Relaxed structures: P63/mmc Be(0001) on Fm-3m ZrN(100)

12 cells of Be(0001) on 5 of ZrN(100), with [11-20] along [001]; the film is strained by +1.3% and −2.6% in the plane and +0.1% along its normal. The learned potential PET-MAD placed the film on the substrate, for up to three pairs of terminations. DFT then relaxed up to 6 Å on each side of the interface, with the rest of the substrate held and the rest of the film rigid, and the same atoms of each slab alone.

The interface (Be72N30Zr30), relaxed in r2SCAN+rVV10:
132
Lattice="3.2387 3.2387 0 -9.716 6.4773 0 0 0 38.4" pbc="T T F"
N -3.234 3.24 7.602
N 0.004 3.24 7.602
N -9.712 6.478 7.602
N -6.473 6.478 7.602
N -3.234 6.478 7.602
Zr -1.618 1.62 7.805
Zr 1.621 1.62 7.805
Zr -4.856 4.858 7.805
Zr -1.618 4.858 7.805
Zr -4.856 8.097 7.805
N -1.617 1.619 9.957
Zr -3.239 3.237 9.989
Zr 0 3.238 9.989
Zr 3.238 3.237 9.989
N -4.856 4.857 9.957
N -1.617 4.857 9.957
Zr -6.478 6.476 9.989
Zr -3.239 6.476 9.989
N -8.095 8.096 9.957
N -4.856 8.096 9.957
N 0 0 12.266
Zr -1.619 1.619 12.266
Zr 1.619 1.619 12.266
N -3.239 3.239 12.266
N 0 3.239 12.266
Zr -4.858 4.858 12.266
Zr -1.619 4.858 12.266
N -6.477 6.477 12.266
N -3.239 6.477 12.266
Zr -4.858 8.097 12.266
Zr 0 0 14.556
N -1.619 1.619 14.556
N 1.619 1.619 14.556
Zr -3.239 3.239 14.556
Zr 0 3.239 14.556
N -4.858 4.858 14.556
N -1.619 4.858 14.556
Zr -6.477 6.477 14.556
Zr -3.239 6.477 14.556
N -4.858 8.097 14.556
Zr 1.619 1.618 16.837
Zr -1.628 1.628 16.86
N -3.238 3.236 16.932
N -0.001 3.24 16.937
Zr -4.856 4.857 16.865
Zr -1.616 4.853 16.867
N -6.474 6.474 16.936
N -3.238 6.477 16.924
Zr -4.85 8.088 16.855
N -6.476 9.714 16.875
N -4.864 4.863 19.006
N -1.614 4.852 19.01
N -8.094 8.092 18.952
N -1.6 1.599 19.125
N -4.875 8.113 19.119
Zr -6.473 9.711 19.141
Zr -3.239 3.237 19.338
Zr -3.236 6.476 19.28
Zr -0.006 3.244 19.36
Zr -6.474 6.474 19.362
Be -1.457 1.455 20.892
Be -4.994 8.232 20.896
Be -8.872 7.218 21.732
Be -7.221 8.875 21.732
Be -1.845 3.463 21.839
Be -6.195 4.546 21.823
Be -0.226 5.082 21.838
Be -2.412 5.649 21.833
Be -4.547 6.195 21.824
Be 0.282 2.957 21.902
Be -3.999 3.997 21.858
Be -6.697 6.698 21.9
Be -4.963 4.963 23.609
Be -7.647 7.645 23.601
Be -6.048 9.282 23.638
Be -0.083 1.697 23.663
Be -2.239 2.236 23.658
Be 1.539 3.317 23.667
Be -0.598 3.835 23.664
Be -2.78 4.402 23.662
Be -7.126 5.492 23.671
Be -1.164 6.017 23.662
Be -3.349 6.586 23.658
Be -5.492 7.123 23.675
Be -1.303 1.303 25.414
Be -4.008 4.007 25.447
Be -6.18 4.561 25.448
Be -2.408 5.645 25.446
Be -4.56 6.177 25.448
Be -5.103 8.344 25.414
Be 0.306 2.93 25.474
Be -1.853 3.478 25.452
Be -0.241 5.089 25.452
Be -6.711 6.71 25.471
Be -8.865 7.26 25.454
Be -7.258 8.862 25.455
Be -0.089 1.712 27.243
Be -2.248 2.251 27.243
Be 1.53 3.331 27.243
Be -0.629 3.871 27.243
Be -2.788 4.41 27.243
Be -4.947 4.95 27.243
Be -7.106 5.49 27.243
Be -1.169 6.03 27.243
Be -3.328 6.569 27.243
Be -5.487 7.109 27.243
Be -7.646 7.649 27.243
Be -6.027 9.268 27.243
Be -1.325 1.327 29.028
Be 0.294 2.946 29.028
Be -1.865 3.486 29.028
Be -4.024 4.026 29.028
Be -6.183 4.565 29.028
Be -0.246 5.105 29.028
Be -2.405 5.645 29.028
Be -4.564 6.185 29.028
Be -6.723 6.724 29.028
Be -8.882 7.264 29.028
Be -5.104 8.344 29.028
Be -7.263 8.884 29.028
Be -0.091 1.711 30.861
Be -2.25 2.251 30.861
Be 1.529 3.33 30.861
Be -0.63 3.87 30.861
Be -2.789 4.41 30.861
Be -4.949 4.949 30.861
Be -7.108 5.489 30.861
Be -1.17 6.029 30.861
Be -3.329 6.569 30.861
Be -5.488 7.109 30.861
Be -7.647 7.648 30.861
Be -6.028 9.268 30.861

The strained slab of P63/mmc Be(0001) alone (Be72), relaxed in r2SCAN+rVV10:
72
Lattice="3.2387 3.2387 0 -9.716 6.4773 0 0 0 22.4" pbc="T T F"
Be -1.305 1.293 6.667
Be 0.314 2.912 6.667
Be -1.845 3.452 6.667
Be -4.004 3.992 6.667
Be -6.163 4.532 6.667
Be -0.226 5.071 6.667
Be -2.385 5.611 6.667
Be -4.544 6.151 6.667
Be -6.703 6.691 6.667
Be -8.862 7.23 6.667
Be -5.084 8.31 6.667
Be -7.243 8.85 6.667
Be -0.083 1.693 8.504
Be -2.242 2.233 8.504
Be 1.536 3.312 8.504
Be -0.623 3.852 8.504
Be -2.782 4.392 8.504
Be -4.941 4.932 8.504
Be -7.1 5.471 8.504
Be -1.163 6.011 8.504
Be -3.322 6.551 8.504
Be -5.481 7.091 8.504
Be -7.64 7.631 8.504
Be -6.021 9.25 8.504
Be -1.304 1.29 10.294
Be 0.316 2.909 10.294
Be -1.843 3.449 10.294
Be -4.003 3.988 10.294
Be -6.162 4.528 10.294
Be -0.224 5.068 10.294
Be -2.383 5.608 10.294
Be -4.542 6.147 10.294
Be -6.701 6.687 10.294
Be -8.861 7.227 10.294
Be -5.082 8.307 10.294
Be -7.241 8.846 10.294
Be -0.081 1.692 12.088
Be -2.24 2.232 12.088
Be 1.538 3.311 12.088
Be -0.621 3.851 12.088
Be -2.78 4.391 12.088
Be -4.939 4.931 12.088
Be -7.098 5.47 12.088
Be -1.161 6.01 12.088
Be -3.32 6.55 12.088
Be -5.479 7.09 12.088
Be -7.638 7.629 12.088
Be -6.019 9.249 12.088
Be -1.317 1.307 13.873
Be 0.302 2.927 13.873
Be -1.857 3.466 13.873
Be -4.016 4.006 13.873
Be -6.175 4.546 13.873
Be -0.238 5.086 13.873
Be -2.397 5.625 13.873
Be -4.556 6.165 13.873
Be -6.715 6.705 13.873
Be -8.874 7.245 13.873
Be -5.096 8.324 13.873
Be -7.255 8.864 13.873
Be -0.083 1.691 15.706
Be -2.242 2.231 15.706
Be 1.537 3.311 15.706
Be -0.622 3.85 15.706
Be -2.781 4.39 15.706
Be -4.941 4.93 15.706
Be -7.1 5.47 15.706
Be -1.162 6.009 15.706
Be -3.321 6.549 15.706
Be -5.48 7.089 15.706
Be -7.639 7.629 15.706
Be -6.02 9.248 15.706
